Relaxed structures from a DFT study of the reaction AsH2C(CH3)3(g) → AsHC(CH3)3* + H* (dissociative adsorption) at two neighbouring atoms of a step's edge (bare Si and bare Si) on otherwise H-covered Si(001)-2×1 with unrebonded SB steps

They can include metastable forms and reference structures, such as a clean host or a free molecule. Learned potentials proposed many of the starting structures, and made any amorphous part.

A slab (H98Si204, net moment 2 μB), relaxed in r2SCAN+rVV10 with the first 128 atoms held:
302
Lattice="15.3748 0 0 0 30.7495 0 0 0 27.5" pbc="T T F"
H 1.922 0.789 6
H 5.766 0.789 6
H 9.609 0.789 6
H 13.453 0.789 6
H 1.922 3.055 6
H 5.766 3.055 6
H 9.609 3.055 6
H 13.453 3.055 6
H 1.922 4.633 6
H 5.766 4.633 6
H 9.609 4.633 6
H 13.453 4.633 6
H 1.922 6.899 6
H 5.766 6.899 6
H 9.609 6.899 6
H 13.453 6.899 6
H 1.922 8.476 6
H 5.766 8.476 6
H 9.609 8.476 6
H 13.453 8.476 6
H 1.922 10.742 6
H 5.766 10.742 6
H 9.609 10.742 6
H 13.453 10.742 6
H 1.922 12.32 6
H 5.766 12.32 6
H 9.609 12.32 6
H 13.453 12.32 6
H 1.922 14.586 6
H 5.766 14.586 6
H 9.609 14.586 6
H 13.453 14.586 6
H 1.922 16.164 6
H 5.766 16.164 6
H 9.609 16.164 6
H 13.453 16.164 6
H 1.922 18.43 6
H 5.766 18.43 6
H 9.609 18.43 6
H 13.453 18.43 6
H 1.922 20.007 6
H 5.766 20.007 6
H 9.609 20.007 6
H 13.453 20.007 6
H 1.922 22.273 6
H 5.766 22.273 6
H 9.609 22.273 6
H 13.453 22.273 6
H 1.922 23.851 6
H 5.766 23.851 6
H 9.609 23.851 6
H 13.453 23.851 6
H 1.922 26.117 6
H 5.766 26.117 6
H 9.609 26.117 6
H 13.453 26.117 6
H 1.922 27.695 6
H 5.766 27.695 6
H 9.609 27.695 6
H 13.453 27.695 6
H 1.922 29.961 6
H 5.766 29.961 6
H 9.609 29.961 6
H 13.453 29.961 6
Si 1.922 1.922 6.968
Si 5.766 1.922 6.968
Si 9.609 1.922 6.968
Si 13.453 1.922 6.968
Si 1.922 5.766 6.968
Si 5.766 5.766 6.968
Si 9.609 5.766 6.968
Si 13.453 5.766 6.968
Si 1.922 9.609 6.968
Si 5.766 9.609 6.968
Si 9.609 9.609 6.968
Si 13.453 9.609 6.968
Si 1.922 13.453 6.968
Si 5.766 13.453 6.968
Si 9.609 13.453 6.968
Si 13.453 13.453 6.968
Si 1.922 17.297 6.968
Si 5.766 17.297 6.968
Si 9.609 17.297 6.968
Si 13.453 17.297 6.968
Si 1.922 21.14 6.968
Si 5.766 21.14 6.968
Si 9.609 21.14 6.968
Si 13.453 21.14 6.968
Si 1.922 24.984 6.968
Si 5.766 24.984 6.968
Si 9.609 24.984 6.968
Si 13.453 24.984 6.968
Si 1.922 28.828 6.968
Si 5.766 28.828 6.968
Si 9.609 28.828 6.968
Si 13.453 28.828 6.968
Si 0 1.922 8.327
Si 3.844 1.922 8.327
Si 7.687 1.922 8.327
Si 11.531 1.922 8.327
Si 0 5.766 8.327
Si 3.844 5.766 8.327
Si 7.687 5.766 8.327
Si 11.531 5.766 8.327
Si 0 9.609 8.327
Si 3.844 9.609 8.327
Si 7.687 9.609 8.327
Si 11.531 9.609 8.327
Si 0 13.453 8.327
Si 3.844 13.453 8.327
Si 7.687 13.453 8.327
Si 11.531 13.453 8.327
Si 0 17.297 8.327
Si 3.844 17.297 8.327
Si 7.687 17.297 8.327
Si 11.531 17.297 8.327
Si 0 21.14 8.327
Si 3.844 21.14 8.327
Si 7.687 21.14 8.327
Si 11.531 21.14 8.327
Si 0 24.984 8.327
Si 3.844 24.984 8.327
Si 7.687 24.984 8.327
Si 11.531 24.984 8.327
Si 0 28.828 8.327
Si 3.844 28.828 8.327
Si 7.687 28.828 8.327
Si 11.531 28.828 8.327
Si 0 0.002 9.624
Si 3.844 0.002 9.624
Si 7.688 0.002 9.624
Si 11.531 0.002 9.624
Si 0 7.686 9.624
Si 3.844 7.686 9.624
Si 7.688 7.685 9.624
Si 11.531 7.685 9.624
Si 0 3.844 9.746
Si 3.843 3.844 9.746
Si 7.688 3.844 9.746
Si 11.53 3.844 9.746
Si 3.861 11.514 9.714
Si 7.671 11.514 9.714
Si 11.547 11.514 9.714
Si 15.358 11.514 9.714
Si 3.862 15.372 9.684
Si 7.663 15.37 9.687
Si 11.554 15.37 9.686
Si 15.357 15.372 9.685
Si 3.878 19.218 9.683
Si 7.654 19.217 9.684
Si 11.565 19.217 9.684
Si 15.34 19.218 9.683
Si 3.864 23.065 9.686
Si 7.667 23.065 9.686
Si 11.551 23.065 9.686
Si 15.355 23.065 9.686
Si 3.861 26.923 9.714
Si 7.67 26.923 9.714
Si 11.548 26.923 9.714
Si 15.358 26.923 9.714
Si 1.922 0.021 10.932
Si 5.766 0.006 10.932
Si 9.609 0.021 10.932
Si 13.453 0.006 10.932
Si 1.922 7.667 10.932
Si 5.766 7.68 10.932
Si 9.609 7.665 10.932
Si 13.453 7.68 10.932
Si 1.922 15.328 10.994
Si 9.609 15.326 10.988
Si 1.922 19.218 10.954
Si 9.609 19.214 10.957
Si 1.922 23.109 10.995
Si 9.609 23.108 10.994
Si 1.922 11.444 11.053
Si 9.609 11.44 11.051
Si 5.766 11.516 11.14
Si 13.453 11.514 11.139
Si 5.763 15.384 11.1
Si 13.455 15.386 11.1
Si 5.766 19.215 11.127
Si 13.452 19.216 11.126
Si 5.765 23.05 11.1
Si 13.453 23.051 11.1
Si 5.765 26.919 11.14
Si 13.453 26.919 11.14
Si 1.922 26.994 11.052
Si 9.609 26.993 11.052
Si 1.922 3.844 11.153
Si 5.766 3.844 11.152
Si 9.609 3.845 11.155
Si 13.452 3.844 11.152
Si 1.923 13.384 12.334
Si 9.607 13.372 12.341
Si 1.922 17.286 12.268
Si 9.608 17.277 12.272
Si 1.922 21.15 12.268
Si 9.609 21.149 12.268
Si 1.922 25.054 12.334
Si 9.609 25.054 12.333
Si 1.922 1.831 12.416
Si 5.766 1.825 12.411
Si 9.609 1.831 12.416
Si 13.453 1.825 12.411
Si 1.922 5.856 12.416
Si 5.766 5.863 12.413
Si 9.609 5.858 12.419
Si 13.452 5.863 12.413
Si 1.922 9.488 12.399
Si 5.765 9.502 12.406
Si 9.609 9.487 12.396
Si 13.453 9.501 12.406
Si 1.922 28.949 12.399
Si 5.766 28.935 12.407
Si 9.609 28.949 12.399
Si 13.453 28.935 12.407
Si 5.763 13.474 12.5
Si 13.459 13.473 12.498
Si 5.766 17.29 12.526
Si 13.452 17.291 12.525
Si 5.765 21.141 12.522
Si 13.453 21.142 12.522
Si 5.765 24.955 12.496
Si 13.453 24.955 12.496
Si -0.001 1.21 13.629
Si 3.845 1.21 13.628
Si 7.687 1.21 13.629
Si 11.532 1.21 13.629
Si -0.001 6.478 13.629
Si 3.844 6.478 13.629
Si 7.687 6.482 13.631
Si 11.532 6.482 13.631
Si 0.001 8.889 13.624
Si 3.843 8.889 13.624
Si 7.688 8.896 13.624
Si 11.53 8.896 13.623
Si 0 29.548 13.624
Si 3.843 29.548 13.624
Si 7.688 29.548 13.624
Si 11.531 29.548 13.624
Si 7.758 13.523 13.742
Si 11.46 13.534 13.733
Si 0.075 13.478 13.772
Si 3.771 13.478 13.772
Si 0.112 17.297 13.763
Si 3.732 17.297 13.763
Si 7.799 17.298 13.766
Si 11.419 17.299 13.764
Si 0.111 21.139 13.761
Si 3.733 21.139 13.761
Si 7.798 21.143 13.761
Si 11.42 21.142 13.761
Si 0.071 24.957 13.768
Si 3.773 24.957 13.768
Si 7.758 24.959 13.768
Si 11.46 24.958 13.768
H 0.095 12.261 14.642
H 3.748 12.261 14.643
H 0.087 26.174 14.64
H 3.756 26.174 14.64
H 7.775 26.177 14.637
H 11.443 26.177 14.638
H 3.847 1.738 15.025
H 7.684 1.738 15.025
H 11.534 1.738 15.025
H 15.371 1.738 15.025
H 3.846 5.949 15.025
H 15.372 5.95 15.025
H 7.684 5.954 15.027
H 11.535 5.955 15.028
H 0.007 9.419 15.019
H 3.836 9.419 15.019
H 7.696 9.432 15.017
H 11.522 9.432 15.016
Si 0.716 15.388 14.999
Si 3.127 15.387 14.998
Si 8.405 15.384 15.008
Si 10.81 15.387 15.01
Si 0.718 19.218 14.98
Si 3.126 19.218 14.98
Si 8.406 19.224 14.98
Si 10.812 19.223 14.981
Si 0.716 23.049 14.996
Si 3.128 23.049 14.996
Si 8.404 23.052 14.996
Si 10.815 23.052 14.996
H 0.008 29.018 15.019
H 3.836 29.018 15.019
H 7.695 29.018 15.019
H 11.523 29.018 15.019
H 0.179 15.406 16.391
H 3.663 15.406 16.391
H 7.862 15.411 16.398
H 11.359 15.412 16.397
H 0.181 19.219 16.373
H 3.662 19.219 16.373
H 7.868 19.224 16.373
H 11.35 19.222 16.373
H 0.18 23.031 16.389
H 3.664 23.031 16.389
H 7.867 23.032 16.389
H 11.351 23.032 16.389

A slab (AsC4H109Si204), relaxed in r2SCAN+rVV10 with the first 128 atoms held:
318
Lattice="15.3748 0 0 0 30.7495 0 0 0 27.5" pbc="T T F"
H 1.922 0.789 6
H 5.766 0.789 6
H 9.609 0.789 6
H 13.453 0.789 6
H 1.922 3.055 6
H 5.766 3.055 6
H 9.609 3.055 6
H 13.453 3.055 6
H 1.922 4.633 6
H 5.766 4.633 6
H 9.609 4.633 6
H 13.453 4.633 6
H 1.922 6.899 6
H 5.766 6.899 6
H 9.609 6.899 6
H 13.453 6.899 6
H 1.922 8.476 6
H 5.766 8.476 6
H 9.609 8.476 6
H 13.453 8.476 6
H 1.922 10.742 6
H 5.766 10.742 6
H 9.609 10.742 6
H 13.453 10.742 6
H 1.922 12.32 6
H 5.766 12.32 6
H 9.609 12.32 6
H 13.453 12.32 6
H 1.922 14.586 6
H 5.766 14.586 6
H 9.609 14.586 6
H 13.453 14.586 6
H 1.922 16.164 6
H 5.766 16.164 6
H 9.609 16.164 6
H 13.453 16.164 6
H 1.922 18.43 6
H 5.766 18.43 6
H 9.609 18.43 6
H 13.453 18.43 6
H 1.922 20.007 6
H 5.766 20.007 6
H 9.609 20.007 6
H 13.453 20.007 6
H 1.922 22.273 6
H 5.766 22.273 6
H 9.609 22.273 6
H 13.453 22.273 6
H 1.922 23.851 6
H 5.766 23.851 6
H 9.609 23.851 6
H 13.453 23.851 6
H 1.922 26.117 6
H 5.766 26.117 6
H 9.609 26.117 6
H 13.453 26.117 6
H 1.922 27.695 6
H 5.766 27.695 6
H 9.609 27.695 6
H 13.453 27.695 6
H 1.922 29.961 6
H 5.766 29.961 6
H 9.609 29.961 6
H 13.453 29.961 6
Si 1.922 1.922 6.968
Si 5.766 1.922 6.968
Si 9.609 1.922 6.968
Si 13.453 1.922 6.968
Si 1.922 5.766 6.968
Si 5.766 5.766 6.968
Si 9.609 5.766 6.968
Si 13.453 5.766 6.968
Si 1.922 9.609 6.968
Si 5.766 9.609 6.968
Si 9.609 9.609 6.968
Si 13.453 9.609 6.968
Si 1.922 13.453 6.968
Si 5.766 13.453 6.968
Si 9.609 13.453 6.968
Si 13.453 13.453 6.968
Si 1.922 17.297 6.968
Si 5.766 17.297 6.968
Si 9.609 17.297 6.968
Si 13.453 17.297 6.968
Si 1.922 21.14 6.968
Si 5.766 21.14 6.968
Si 9.609 21.14 6.968
Si 13.453 21.14 6.968
Si 1.922 24.984 6.968
Si 5.766 24.984 6.968
Si 9.609 24.984 6.968
Si 13.453 24.984 6.968
Si 1.922 28.828 6.968
Si 5.766 28.828 6.968
Si 9.609 28.828 6.968
Si 13.453 28.828 6.968
Si 0 1.922 8.327
Si 3.844 1.922 8.327
Si 7.687 1.922 8.327
Si 11.531 1.922 8.327
Si 0 5.766 8.327
Si 3.844 5.766 8.327
Si 7.687 5.766 8.327
Si 11.531 5.766 8.327
Si 0 9.609 8.327
Si 3.844 9.609 8.327
Si 7.687 9.609 8.327
Si 11.531 9.609 8.327
Si 0 13.453 8.327
Si 3.844 13.453 8.327
Si 7.687 13.453 8.327
Si 11.531 13.453 8.327
Si 0 17.297 8.327
Si 3.844 17.297 8.327
Si 7.687 17.297 8.327
Si 11.531 17.297 8.327
Si 0 21.14 8.327
Si 3.844 21.14 8.327
Si 7.687 21.14 8.327
Si 11.531 21.14 8.327
Si 0 24.984 8.327
Si 3.844 24.984 8.327
Si 7.687 24.984 8.327
Si 11.531 24.984 8.327
Si 0 28.828 8.327
Si 3.844 28.828 8.327
Si 7.687 28.828 8.327
Si 11.531 28.828 8.327
Si 0 0.001 9.624
Si 3.843 0.002 9.624
Si 7.687 0.001 9.624
Si 11.531 0.001 9.624
Si 0.005 7.685 9.621
Si 3.844 7.686 9.624
Si 7.683 7.686 9.622
Si 11.525 7.686 9.625
Si 0.005 3.841 9.741
Si 3.842 3.843 9.744
Si 7.683 3.841 9.74
Si 11.53 3.842 9.742
Si 3.875 11.516 9.72
Si 7.668 11.511 9.723
Si 11.534 11.517 9.719
Si 15.362 11.514 9.716
Si 3.881 15.371 9.689
Si 7.675 15.368 9.7
Si 11.54 15.369 9.69
Si 15.367 15.373 9.683
Si 3.878 19.219 9.68
Si 7.647 19.221 9.677
Si 11.563 19.219 9.681
Si 15.343 19.22 9.681
Si 3.863 23.066 9.686
Si 7.665 23.066 9.685
Si 11.55 23.066 9.686
Si 15.354 23.066 9.686
Si 3.86 26.923 9.714
Si 7.669 26.924 9.713
Si 11.548 26.924 9.714
Si 15.358 26.924 9.714
Si 1.922 0.02 10.932
Si 5.765 0.005 10.933
Si 9.609 0.017 10.931
Si 13.453 0.003 10.932
Si 1.923 7.668 10.934
Si 5.763 7.684 10.934
Si 9.602 7.663 10.934
Si 13.455 7.668 10.921
Si 9.602 19.222 10.943
Si 1.934 15.33 10.99
Si 9.617 15.293 11.03
Si 1.923 19.219 10.953
Si 1.921 23.11 10.994
Si 9.607 23.11 10.993
Si 9.608 26.994 11.05
Si 5.763 3.841 11.149
Si 9.603 3.83 11.141
Si 13.458 3.829 11.14
Si 1.929 11.447 11.051
Si 9.605 11.455 11.075
Si 13.446 11.511 11.132
Si 5.774 15.361 11.118
Si 13.456 15.406 11.08
Si 5.763 19.218 11.123
Si 13.454 19.226 11.12
Si 5.764 23.052 11.099
Si 13.452 23.054 11.099
Si 5.764 26.919 11.139
Si 13.453 26.918 11.139
Si 1.921 26.993 11.052
Si 1.922 3.842 11.153
Si 5.772 11.549 11.163
Si 1.952 13.387 12.332
Si 1.927 17.287 12.267
Si 9.589 17.291 12.251
Si 1.921 21.15 12.267
Si 9.604 21.151 12.264
Si 1.921 25.055 12.334
Si 9.607 25.056 12.332
Si 1.922 1.83 12.416
Si 5.765 1.824 12.411
Si 9.608 1.826 12.414
Si 13.454 1.82 12.41
Si 9.59 5.836 12.399
Si 13.464 5.843 12.394
Si 1.924 5.855 12.416
Si 5.761 5.858 12.406
Si 1.925 9.491 12.401
Si 5.765 9.512 12.401
Si 9.589 9.485 12.408
Si 13.456 9.489 12.395
Si 9.465 13.349 12.425
Si 1.922 28.948 12.399
Si 5.765 28.933 12.407
Si 9.609 28.947 12.399
Si 13.453 28.932 12.408
Si 13.485 13.492 12.466
Si 5.771 17.292 12.511
Si 13.457 17.306 12.517
Si 5.765 21.143 12.518
Si 13.451 21.147 12.522
Si 5.764 24.957 12.494
Si 13.451 24.957 12.496
Si 5.87 13.488 12.562
Si 0 1.208 13.628
Si 3.844 1.209 13.628
Si 7.685 1.208 13.628
Si 11.531 1.209 13.626
Si 11.527 6.417 13.592
Si 3.845 6.478 13.628
Si 7.68 6.465 13.626
Si 15.373 6.469 13.625
Si 11.528 8.811 13.568
Si 0.001 8.881 13.618
Si 3.848 8.889 13.623
Si 7.67 8.877 13.63
Si 0.001 29.546 13.624
Si 3.843 29.547 13.623
Si 7.687 29.547 13.623
Si 11.53 29.547 13.623
Si 11.442 13.647 13.658
Si 11.409 17.365 13.724
Si 0.094 13.491 13.76
Si 3.817 13.479 13.754
Si 0.113 17.302 13.759
Si 3.741 17.299 13.756
Si 7.792 17.283 13.762
Si 0.11 21.141 13.76
Si 3.733 21.14 13.759
Si 7.795 21.141 13.76
Si 11.416 21.162 13.757
Si 0.07 24.958 13.768
Si 3.772 24.958 13.768
Si 7.755 24.962 13.766
Si 11.457 24.971 13.766
Si 7.744 13.198 14.014
H 0.088 12.268 14.629
H 3.757 12.272 14.641
H 0.086 26.175 14.641
H 3.755 26.175 14.64
H 7.772 26.182 14.635
H 11.442 26.195 14.628
Si 8.342 15.314 14.93
Si 10.752 15.489 14.948
H 3.847 1.738 15.025
H 7.685 1.738 15.024
H 11.534 1.739 15.022
H 15.37 1.738 15.025
H 3.847 5.947 15.025
H 7.683 5.924 15.019
H 11.535 5.924 15.003
H 15.363 5.944 15.024
H 11.566 9.246 14.996
H 3.837 9.415 15.021
H 7.657 9.385 15.031
H 15.361 9.413 15.016
Si 0.732 15.395 14.993
Si 3.144 15.38 14.984
Si 0.721 19.221 14.978
Si 3.128 19.217 14.976
Si 8.393 19.214 14.972
Si 10.799 19.253 14.977
Si 3.127 23.05 14.994
Si 0.716 23.05 14.995
Si 8.399 23.055 14.992
Si 10.81 23.068 14.994
H 0.008 29.018 15.02
H 3.835 29.019 15.019
H 7.695 29.018 15.019
H 11.523 29.021 15.019
H 12.814 11.017 15.16
As 11.985 12.215 15.528
H 9.037 11.439 15.921
H 9.937 9.924 16.122
H 13.045 13.026 16.223
H 11.378 15.43 16.306
H 0.184 15.397 16.384
H 3.665 15.409 16.383
H 7.922 15.468 16.361
H 0.182 19.218 16.371
H 3.662 19.221 16.37
H 7.865 19.227 16.368
H 11.351 19.228 16.364
H 0.18 23.033 16.388
H 3.663 23.033 16.388
H 7.864 23.039 16.386
H 11.348 23.041 16.386
C 9.657 10.856 16.609
C 10.868 11.637 17.093
H 9.782 13.524 17.208
H 12.111 9.878 17.427
H 9.042 10.607 17.479
C 10.438 12.904 17.822
C 11.788 10.779 17.953
H 11.287 13.506 18.15
H 12.67 11.326 18.291
H 9.872 12.607 18.71
H 11.231 10.464 18.841

A slab (AsC4H109Si204), relaxed in r2SCAN+rVV10 with the first 128 atoms held:
318
Lattice="15.3748 0 0 0 30.7495 0 0 0 27.5" pbc="T T F"
H 1.922 0.789 6
H 5.766 0.789 6
H 9.609 0.789 6
H 13.453 0.789 6
H 1.922 3.055 6
H 5.766 3.055 6
H 9.609 3.055 6
H 13.453 3.055 6
H 1.922 4.633 6
H 5.766 4.633 6
H 9.609 4.633 6
H 13.453 4.633 6
H 1.922 6.899 6
H 5.766 6.899 6
H 9.609 6.899 6
H 13.453 6.899 6
H 1.922 8.476 6
H 5.766 8.476 6
H 9.609 8.476 6
H 13.453 8.476 6
H 1.922 10.742 6
H 5.766 10.742 6
H 9.609 10.742 6
H 13.453 10.742 6
H 1.922 12.32 6
H 5.766 12.32 6
H 9.609 12.32 6
H 13.453 12.32 6
H 1.922 14.586 6
H 5.766 14.586 6
H 9.609 14.586 6
H 13.453 14.586 6
H 1.922 16.164 6
H 5.766 16.164 6
H 9.609 16.164 6
H 13.453 16.164 6
H 1.922 18.43 6
H 5.766 18.43 6
H 9.609 18.43 6
H 13.453 18.43 6
H 1.922 20.007 6
H 5.766 20.007 6
H 9.609 20.007 6
H 13.453 20.007 6
H 1.922 22.273 6
H 5.766 22.273 6
H 9.609 22.273 6
H 13.453 22.273 6
H 1.922 23.851 6
H 5.766 23.851 6
H 9.609 23.851 6
H 13.453 23.851 6
H 1.922 26.117 6
H 5.766 26.117 6
H 9.609 26.117 6
H 13.453 26.117 6
H 1.922 27.695 6
H 5.766 27.695 6
H 9.609 27.695 6
H 13.453 27.695 6
H 1.922 29.961 6
H 5.766 29.961 6
H 9.609 29.961 6
H 13.453 29.961 6
Si 1.922 1.922 6.968
Si 5.766 1.922 6.968
Si 9.609 1.922 6.968
Si 13.453 1.922 6.968
Si 1.922 5.766 6.968
Si 5.766 5.766 6.968
Si 9.609 5.766 6.968
Si 13.453 5.766 6.968
Si 1.922 9.609 6.968
Si 5.766 9.609 6.968
Si 9.609 9.609 6.968
Si 13.453 9.609 6.968
Si 1.922 13.453 6.968
Si 5.766 13.453 6.968
Si 9.609 13.453 6.968
Si 13.453 13.453 6.968
Si 1.922 17.297 6.968
Si 5.766 17.297 6.968
Si 9.609 17.297 6.968
Si 13.453 17.297 6.968
Si 1.922 21.14 6.968
Si 5.766 21.14 6.968
Si 9.609 21.14 6.968
Si 13.453 21.14 6.968
Si 1.922 24.984 6.968
Si 5.766 24.984 6.968
Si 9.609 24.984 6.968
Si 13.453 24.984 6.968
Si 1.922 28.828 6.968
Si 5.766 28.828 6.968
Si 9.609 28.828 6.968
Si 13.453 28.828 6.968
Si 0 1.922 8.327
Si 3.844 1.922 8.327
Si 7.687 1.922 8.327
Si 11.531 1.922 8.327
Si 0 5.766 8.327
Si 3.844 5.766 8.327
Si 7.687 5.766 8.327
Si 11.531 5.766 8.327
Si 0 9.609 8.327
Si 3.844 9.609 8.327
Si 7.687 9.609 8.327
Si 11.531 9.609 8.327
Si 0 13.453 8.327
Si 3.844 13.453 8.327
Si 7.687 13.453 8.327
Si 11.531 13.453 8.327
Si 0 17.297 8.327
Si 3.844 17.297 8.327
Si 7.687 17.297 8.327
Si 11.531 17.297 8.327
Si 0 21.14 8.327
Si 3.844 21.14 8.327
Si 7.687 21.14 8.327
Si 11.531 21.14 8.327
Si 0 24.984 8.327
Si 3.844 24.984 8.327
Si 7.687 24.984 8.327
Si 11.531 24.984 8.327
Si 0 28.828 8.327
Si 3.844 28.828 8.327
Si 7.687 28.828 8.327
Si 11.531 28.828 8.327
Si 0 0.001 9.624
Si 3.844 0.002 9.624
Si 7.687 0.001 9.624
Si 11.531 0.001 9.624
Si 0.006 7.685 9.622
Si 3.851 7.686 9.623
Si 7.683 7.685 9.62
Si 11.531 7.686 9.624
Si 0.007 3.841 9.74
Si 3.845 3.842 9.743
Si 7.684 3.841 9.739
Si 11.53 3.841 9.741
Si 3.876 11.515 9.72
Si 7.672 11.513 9.723
Si 11.538 11.517 9.721
Si 15.362 11.514 9.719
Si 3.878 15.372 9.687
Si 7.664 15.372 9.691
Si 11.542 15.367 9.693
Si 15.352 15.367 9.695
Si 3.876 19.22 9.679
Si 7.646 19.222 9.675
Si 11.563 19.219 9.68
Si 15.342 19.22 9.68
Si 3.862 23.066 9.685
Si 7.665 23.066 9.685
Si 11.549 23.066 9.686
Si 15.354 23.066 9.686
Si 3.86 26.924 9.713
Si 7.669 26.924 9.713
Si 11.548 26.924 9.714
Si 15.358 26.923 9.714
Si 1.922 0.019 10.932
Si 5.765 0.006 10.933
Si 9.609 0.018 10.931
Si 13.453 0.001 10.932
Si 1.929 7.664 10.928
Si 5.769 7.688 10.94
Si 9.604 7.661 10.925
Si 13.459 7.668 10.928
Si 9.601 19.23 10.94
Si 1.93 15.333 10.985
Si 9.605 15.314 11.007
Si 1.922 19.22 10.952
Si 1.921 23.11 10.994
Si 9.606 23.114 10.992
Si 9.608 26.995 11.05
Si 1.926 3.839 11.15
Si 9.603 3.83 11.141
Si 13.459 3.826 11.137
Si 1.93 11.448 11.05
Si 9.61 11.471 11.077
Si 13.448 11.498 11.143
Si 5.771 15.362 11.117
Si 13.441 15.374 11.116
Si 5.761 19.222 11.12
Si 13.454 19.22 11.119
Si 5.763 23.054 11.098
Si 13.452 23.051 11.099
Si 5.764 26.92 11.139
Si 13.453 26.917 11.139
Si 1.921 26.993 11.051
Si 5.765 3.843 11.15
Si 5.774 11.547 11.162
Si 9.586 17.301 12.245
Si 1.957 13.394 12.324
Si 1.925 17.288 12.266
Si 1.92 21.151 12.267
Si 9.603 21.157 12.264
Si 1.92 25.055 12.334
Si 9.606 25.059 12.332
Si 1.923 1.829 12.416
Si 5.766 1.825 12.411
Si 9.608 1.827 12.414
Si 13.454 1.819 12.409
Si 9.593 5.837 12.395
Si 13.468 5.837 12.392
Si 1.932 5.85 12.409
Si 5.768 5.861 12.409
Si 1.935 9.486 12.391
Si 5.774 9.516 12.411
Si 9.596 9.486 12.389
Si 13.463 9.483 12.416
Si 9.461 13.392 12.399
Si 1.922 28.948 12.399
Si 5.765 28.934 12.407
Si 9.609 28.948 12.399
Si 13.453 28.931 12.408
Si 13.474 13.445 12.525
Si 5.768 17.296 12.505
Si 13.457 17.3 12.52
Si 5.763 21.145 12.517
Si 13.45 21.143 12.522
Si 5.763 24.958 12.494
Si 13.451 24.956 12.495
Si 5.872 13.486 12.559
Si 0 1.208 13.628
Si 3.845 1.209 13.628
Si 7.686 1.209 13.628
Si 11.532 1.209 13.626
Si 11.531 6.412 13.588
Si 0.007 6.456 13.619
Si 3.85 6.477 13.628
Si 7.688 6.47 13.628
Si 11.52 8.805 13.566
Si 0.022 8.864 13.615
Si 3.852 8.889 13.623
Si 7.689 8.885 13.631
Si 0.001 29.546 13.624
Si 3.844 29.547 13.623
Si 7.687 29.547 13.623
Si 11.53 29.547 13.623
Si 11.408 13.636 13.694
Si 11.408 17.379 13.718
Si 0.116 13.489 13.77
Si 3.82 13.481 13.751
Si 0.114 17.303 13.76
Si 3.741 17.302 13.753
Si 7.787 17.289 13.754
Si 0.109 21.141 13.76
Si 3.733 21.141 13.759
Si 7.793 21.144 13.759
Si 11.414 21.167 13.757
Si 0.069 24.958 13.768
Si 3.771 24.959 13.768
Si 7.755 24.964 13.766
Si 11.457 24.974 13.766
Si 7.751 13.196 14.001
H 0.18 12.272 14.639
H 3.754 12.273 14.636
H 0.085 26.175 14.64
H 3.754 26.176 14.64
H 7.77 26.183 14.635
H 11.443 26.2 14.625
Si 8.329 15.318 14.918
Si 10.734 15.516 14.941
H 3.847 1.738 15.025
H 7.686 1.738 15.025
H 11.535 1.739 15.022
H 15.37 1.738 15.024
H -0.001 5.932 15.018
H 3.847 5.946 15.024
H 7.694 5.928 15.02
H 11.534 5.919 14.999
H 11.486 9.228 14.996
H 0.054 9.376 15.016
H 3.829 9.414 15.02
H 7.717 9.403 15.031
Si 0.743 15.401 14.996
Si 3.154 15.383 14.982
Si 0.722 19.222 14.979
Si 3.129 19.218 14.975
Si 8.388 19.216 14.97
Si 10.794 19.26 14.975
Si 0.715 23.051 14.995
Si 3.126 23.051 14.994
Si 8.398 23.057 14.992
Si 10.809 23.072 14.994
H 0.009 29.018 15.02
H 3.836 29.019 15.019
H 7.695 29.018 15.019
H 11.523 29.021 15.019
H 10.281 10.896 15.376
H 13.836 11.226 15.465
As 10.996 12.195 15.6
H 13.02 9.88 16.27
H 7.908 15.47 16.349
H 11.307 15.467 16.32
C 13.427 10.88 16.415
H 9.964 12.937 16.394
H 13.52 13.636 16.444
H 0.202 15.406 16.39
H 3.678 15.412 16.38
H 0.183 19.219 16.372
H 3.664 19.22 16.369
H 7.859 19.228 16.366
H 11.347 19.229 16.362
H 0.179 23.033 16.388
H 3.662 23.033 16.388
H 7.863 23.041 16.386
H 11.347 23.044 16.386
C 12.396 11.844 16.981
H 14.262 10.806 17.119
C 13.037 13.186 17.315
H 12.317 13.9 17.717
H 11.18 10.311 17.942
H 13.81 13.022 18.071
C 11.683 11.249 18.188
H 10.952 11.938 18.614
H 12.427 11.032 18.961
